Relaxed structures from a DFT study of CHCHO adsorbed on Pt(111)

They can include metastable forms and reference structures, such as a clean host or a free molecule. Learned potentials proposed many of the starting structures, and made any amorphous part.

A slab (C2H2OPt76), relaxed in rev-vdW-DF2 with the first 38 atoms held:
81
Lattice="12.1874 0 0 -6.0937 10.5546 0 0 0 25" pbc="T T F"
Pt 0 0 6
Pt 4.811 0.555 6
Pt 9.622 1.111 6
Pt 2.245 1.667 6
Pt 7.056 2.222 6
Pt -0.321 2.777 6
Pt 4.49 3.333 6
Pt 9.301 3.889 6
Pt 1.924 4.444 6
Pt 6.735 5 6
Pt -0.641 5.555 6
Pt 4.169 6.111 6
Pt -3.207 6.666 6
Pt 1.604 7.222 6
Pt 6.414 7.777 6
Pt -0.962 8.333 6
Pt 3.849 8.888 6
Pt -3.528 9.444 6
Pt 1.283 9.999 6
Pt 3.207 0.37 8.283
Pt 8.018 0.926 8.283
Pt 0.641 1.481 8.283
Pt 5.452 2.037 8.283
Pt 10.263 2.592 8.283
Pt 2.886 3.148 8.283
Pt 7.697 3.703 8.283
Pt 0.321 4.259 8.283
Pt 5.132 4.814 8.283
Pt -2.245 5.37 8.283
Pt 2.566 5.925 8.283
Pt 7.377 6.481 8.283
Pt 0 7.036 8.283
Pt 4.811 7.592 8.283
Pt -2.566 8.147 8.283
Pt 2.245 8.703 8.283
Pt -5.132 9.258 8.283
Pt -0.321 9.814 8.283
Pt 4.49 10.369 8.283
Pt 1.611 0.163 10.541
Pt 6.423 0.744 10.535
Pt 11.231 1.292 10.535
Pt 3.847 1.842 10.535
Pt 1.285 2.954 10.536
Pt 6.096 3.507 10.527
Pt 3.53 4.629 10.526
Pt 5.775 6.301 10.527
Pt 3.21 7.411 10.525
Pt 0.647 8.522 10.538
Pt 5.466 9.069 10.534
Pt -1.923 9.62 10.534
Pt 2.893 10.202 10.54
Pt 8.683 2.442 10.588
Pt -1.284 4.077 10.582
Pt 8.351 5.182 10.565
Pt 0.941 5.738 10.564
Pt -1.603 6.84 10.582
Pt -4.14 7.923 10.588
Pt 0.008 0.002 12.835
Pt 4.815 0.554 12.83
Pt 9.63 1.131 12.845
Pt 2.258 1.652 12.834
Pt 7.04 2.212 12.838
Pt -0.297 2.754 12.819
Pt 4.482 3.32 12.826
Pt 1.98 4.422 12.824
Pt 6.653 4.994 12.781
Pt 4.165 6.127 12.829
Pt 1.658 7.266 12.825
Pt 6.393 7.799 12.841
Pt -0.946 8.361 12.816
Pt 3.86 8.909 12.826
Pt -3.522 9.436 12.845
Pt 1.3 10.017 12.835
Pt -0.506 5.573 12.87
Pt 9.26 3.884 12.967
Pt -3.255 6.671 12.968
C 9.1 5.276 14.508
O -0.74 5.548 14.955
H 8.174 5.168 15.089
C -1.93 5.415 15.347
H -2.067 5.409 16.444

A slab (C2H2OPt76), relaxed in rev-vdW-DF2 with the first 38 atoms held:
81
Lattice="12.1874 0 0 -6.0937 10.5546 0 0 0 25" pbc="T T F"
Pt 0 0 6
Pt 4.811 0.555 6
Pt 9.622 1.111 6
Pt 2.245 1.667 6
Pt 7.056 2.222 6
Pt -0.321 2.777 6
Pt 4.49 3.333 6
Pt 9.301 3.889 6
Pt 1.924 4.444 6
Pt 6.735 5 6
Pt -0.641 5.555 6
Pt 4.169 6.111 6
Pt -3.207 6.666 6
Pt 1.604 7.222 6
Pt 6.414 7.777 6
Pt -0.962 8.333 6
Pt 3.849 8.888 6
Pt -3.528 9.444 6
Pt 1.283 9.999 6
Pt 3.207 0.37 8.283
Pt 8.018 0.926 8.283
Pt 0.641 1.481 8.283
Pt 5.452 2.037 8.283
Pt 10.263 2.592 8.283
Pt 2.886 3.148 8.283
Pt 7.697 3.703 8.283
Pt 0.321 4.259 8.283
Pt 5.132 4.814 8.283
Pt -2.245 5.37 8.283
Pt 2.566 5.925 8.283
Pt 7.377 6.481 8.283
Pt 0 7.036 8.283
Pt 4.811 7.592 8.283
Pt -2.566 8.147 8.283
Pt 2.245 8.703 8.283
Pt -5.132 9.258 8.283
Pt -0.321 9.814 8.283
Pt 4.49 10.369 8.283
Pt 6.441 0.731 10.539
Pt 3.866 1.846 10.529
Pt 8.673 2.4 10.53
Pt 1.286 2.971 10.539
Pt 6.109 3.516 10.538
Pt -1.288 4.085 10.529
Pt 3.532 4.621 10.516
Pt 8.338 5.191 10.542
Pt 0.961 5.749 10.54
Pt -1.62 6.863 10.54
Pt 0.645 8.52 10.543
Pt -1.925 9.63 10.528
Pt 1.594 0.192 10.561
Pt 11.241 1.292 10.562
Pt 5.784 6.304 10.553
Pt 3.212 7.415 10.552
Pt -4.202 7.965 10.589
Pt 5.455 9.071 10.579
Pt 2.916 10.155 10.589
Pt 4.843 0.57 12.829
Pt 9.611 1.161 12.829
Pt 2.3 1.714 12.819
Pt 7.072 2.233 12.837
Pt -0.32 2.857 12.824
Pt 4.518 3.335 12.828
Pt 9.305 3.92 12.834
Pt 1.927 4.467 12.833
Pt 6.747 4.999 12.837
Pt -0.643 5.589 12.83
Pt 4.152 6.053 12.774
Pt -3.206 6.689 12.848
Pt 1.601 7.236 12.838
Pt -0.942 8.352 12.835
Pt -3.47 9.465 12.824
Pt 0.053 0.119 12.869
Pt 1.307 10.013 12.851
Pt 6.432 7.798 12.962
Pt 3.862 8.908 12.961
C 5.121 8.29 14.507
O 6.058 10.465 14.958
H 4.749 7.435 15.085
C 5.58 9.364 15.347
H 5.52 9.24 16.445

A slab (C2H2OPt76), relaxed in rev-vdW-DF2 with the first 38 atoms held:
81
Lattice="12.1874 0 0 -6.0937 10.5546 0 0 0 25" pbc="T T F"
Pt 0 0 6
Pt 4.811 0.555 6
Pt 9.622 1.111 6
Pt 2.245 1.667 6
Pt 7.056 2.222 6
Pt -0.321 2.777 6
Pt 4.49 3.333 6
Pt 9.301 3.889 6
Pt 1.924 4.444 6
Pt 6.735 5 6
Pt -0.641 5.555 6
Pt 4.169 6.111 6
Pt -3.207 6.666 6
Pt 1.604 7.222 6
Pt 6.414 7.777 6
Pt -0.962 8.333 6
Pt 3.849 8.888 6
Pt -3.528 9.444 6
Pt 1.283 9.999 6
Pt 3.207 0.37 8.283
Pt 8.018 0.926 8.283
Pt 0.641 1.481 8.283
Pt 5.452 2.037 8.283
Pt 10.263 2.592 8.283
Pt 2.886 3.148 8.283
Pt 7.697 3.703 8.283
Pt 0.321 4.259 8.283
Pt 5.132 4.814 8.283
Pt -2.245 5.37 8.283
Pt 2.566 5.925 8.283
Pt 7.377 6.481 8.283
Pt 0 7.036 8.283
Pt 4.811 7.592 8.283
Pt -2.566 8.147 8.283
Pt 2.245 8.703 8.283
Pt -5.132 9.258 8.283
Pt -0.321 9.814 8.283
Pt 4.49 10.369 8.283
Pt 1.602 0.183 10.54
Pt 11.222 1.289 10.539
Pt 8.664 2.406 10.518
Pt 1.282 2.954 10.539
Pt -1.282 4.08 10.532
Pt 8.337 5.188 10.538
Pt 0.968 5.733 10.533
Pt 5.772 6.286 10.543
Pt -1.601 6.868 10.542
Pt 3.211 7.382 10.543
Pt -4.164 7.967 10.534
Pt 0.643 8.512 10.541
Pt 5.449 9.061 10.536
Pt 2.883 10.173 10.538
Pt 6.406 0.732 10.562
Pt 3.856 1.848 10.572
Pt 6.084 3.516 10.56
Pt 3.545 4.593 10.587
Pt -1.911 9.659 10.588
Pt 9.625 1.102 12.833
Pt 2.139 1.656 12.82
Pt 7.131 2.232 12.786
Pt -0.359 2.796 12.831
Pt 9.31 3.904 12.829
Pt 1.899 4.465 12.834
Pt 6.75 5.01 12.837
Pt -0.648 5.569 12.831
Pt 4.168 6.095 12.846
Pt -3.201 6.676 12.832
Pt 1.601 7.224 12.833
Pt 6.408 7.77 12.832
Pt -0.961 8.351 12.845
Pt 3.847 8.874 12.832
Pt -3.542 9.427 12.835
Pt 1.299 9.987 12.839
Pt 6.056 10.532 12.832
Pt 4.804 0.561 12.98
Pt 4.48 3.333 12.976
C 4.721 1.958 14.493
H 2.512 1.694 14.746
H 5.634 2.065 15.099
C 3.524 1.82 15.353
O 3.485 1.825 16.555
